Relaxed crystal structures

Zr4NbC5 (I4/m), relaxed in r2SCAN:
{"group": "I4/m", "cell": {"a": 7.367, "c": 4.662}, "sites": [["Nb", "2a", 0, 0, 0], ["Zr", "8h", 0.2006, 0.4005, 0], ["C", "2b", 0, 0, 0.5], ["C", "8h", 0.2938, 0.0983, 0]]}

Sc3TiTa4C8 (R-3m), relaxed in r2SCAN:
{"group": "R-3m", "cell": {"a": 6.349, "c": 15.684}, "sites": [["Ti", "3a", 0, 0, 0], ["Sc", "9e", 0.5, 0, 0], ["Ta", "3b", 0, 0, 0.5], ["Ta", "9d", 0.5, 0, 0.5], ["C", "6c", 0, 0, 0.2446], ["C", "18h", 0.1639, 0.8361, 0.0864]]}

Sc3TiTa4C8 (C2/m), relaxed in r2SCAN:
{"group": "C2/m", "cell": {"a": 10.998, "b": 6.342, "c": 6.373, "beta": 125.07}, "sites": [["Sc", "2a", 0, 0, 0], ["Sc", "4e", 0.25, 0.25, 0], ["Ti", "2d", 0, 0.5, 0.5], ["Ta", "2b", 0, 0.5, 0], ["Ta", "2c", 0, 0, 0.5], ["Ta", "4f", 0.25, 0.25, 0.5], ["C", "4i", 0.25, 0, 0.7426], ["C", "4i", 0.2559, 0, 0.2681], ["C", "8j", 0.0043, 0.2549, 0.2592]]}
